Relaxed crystal structures

CuPt2S4 (P2/m), relaxed in HSE06:
{"group": "P2/m", "cell": {"a": 6.217, "b": 6.943, "c": 6.479, "beta": 115.68}, "sites": [["Cu", "2m", 0.1636, 0, 0.357], ["Pt", "1b", 0, 0.5, 0], ["Pt", "1h", 0.5, 0.5, 0.5], ["Pt", "2j", 0.5, 0.2501, 0], ["S", "2m", 0.2513, 0, 0.7612], ["S", "2n", 0.2356, 0.5, 0.7893], ["S", "4o", 0.2873, 0.2709, 0.2282]]}

CuPt2S4 (I41/amd), relaxed in HSE06:
{"group": "I4_1/amd", "origin": 2, "cell": {"a": 7.083, "c": 9.88}, "sites": [["Cu", "4a", 0, 0.75, 0.125], ["Pt", "8d", 0, 0, 0.5], ["S", "16h", 0, 0.0211, 0.2592]]}

CuPt2S4 (Fd-3m), no spin, relaxed in HSE06:
{"group": "Fd-3m", "origin": 2, "cell": {"a": 9.969}, "sites": [["Cu", "8a", 0.125, 0.125, 0.125], ["Pt", "16d", 0.5, 0.5, 0.5], ["S", "32e", 0.2601, 0.2601, 0.2601]]}

BaPt2S3 (P41212), relaxed in HSE06:
{"group": "P4_12_12", "cell": {"a": 6.828, "c": 12.343}, "sites": [["Ba", "4a", 0.1851, 0.1851, 0], ["Pt", "8b", 0.0047, 0.2498, 0.3751], ["S", "4a", 0.7454, 0.7454, 0], ["S", "8b", 0.1715, 0.2543, 0.7462]]}

PtS2 (P-3m1), relaxed in HSE06:
{"group": "P-3m1", "cell": {"a": 3.527, "c": 6.544}, "sites": [["Pt", "1a", 0, 0, 0], ["S", "2d", "1/3", "2/3", 0.1871]]}
